Relaxed structures: Y2Ni3

Films of Y2Ni3 with (110) faces were cut to different thicknesses. Each has the bulk's composition, and bare surfaces. The in-plane lattice was held at the bulk's, and all atoms relaxed.

The (110) surface of Y2Ni3 (Cmce), 4.4 Å film, relaxed in r2SCAN:
10
Lattice="7.5073 0 0 0 5.1979 0 0 0 16.5852" pbc="T T F"
Y 3.324 1.472 6.459
Ni 2.098 3.923 6.701
Ni 7.348 2.938 7.387
Ni 5.527 1.686 8.041
Y 0.471 0.238 8.132
Ni 1.774 2.57 8.545
Y 4.225 4.018 8.454
Ni 3.594 1.318 9.198
Ni 5.852 0.333 9.884
Y 7.078 2.784 10.126

The (110) surface of Y2Ni3 (Cmce), 4.4 Å film, relaxed in PBEsol:
10
Lattice="7.4366 0 0 0 5.1642 0 0 0 16.5852" pbc="T T F"
Y 3.223 1.451 6.469
Ni 2.075 3.937 6.72
Ni 7.271 2.951 7.427
Ni 5.487 1.617 7.989
Y 0.535 0.255 8.242
Y 4.253 3.974 8.344
Ni 1.769 2.611 8.596
Ni 3.553 1.277 9.159
Ni 5.793 0.292 9.865
Y 6.941 2.778 10.117

The (110) surface of Y2Ni3 (Cmce), 6.6 Å film, relaxed in r2SCAN:
15
Lattice="7.5073 0 0 0 5.1979 0 0 0 18.7787" pbc="T T F"
Y 3.064 1.573 6.447
Ni 2.118 4.059 6.79
Ni 0.002 2.836 7.455
Ni 5.569 1.565 7.919
Y 4.647 4.109 7.875
Y 0.594 0.261 8.5
Ni 1.907 2.787 8.745
Ni 3.754 1.514 9.389
Ni 5.6 0.242 10.034
Y 6.913 2.767 10.279
Ni 1.939 1.464 10.86
Y 2.86 4.117 10.904
Ni 7.505 0.192 11.323
Ni 5.39 4.167 11.989
Y 4.443 1.455 12.332

The (110) surface of Y2Ni3 (Cmce), 6.6 Å film, relaxed in PBEsol:
15
Lattice="7.4366 0 0 0 5.1642 0 0 0 18.7787" pbc="T T F"
Y 3.027 1.558 6.503
Ni 2.111 4.061 6.808
Ni 0.003 2.828 7.454
Ni 5.524 1.539 7.914
Y 4.612 4.072 7.892
Y 0.594 0.266 8.521
Ni 1.889 2.789 8.759
Ni 3.718 1.504 9.389
Ni 5.547 0.22 10.02
Y 6.843 2.743 10.258
Ni 1.913 1.469 10.865
Y 2.825 4.101 10.886
Ni 7.433 0.181 11.325
Ni 5.326 4.112 11.971
Y 4.41 1.451 12.276
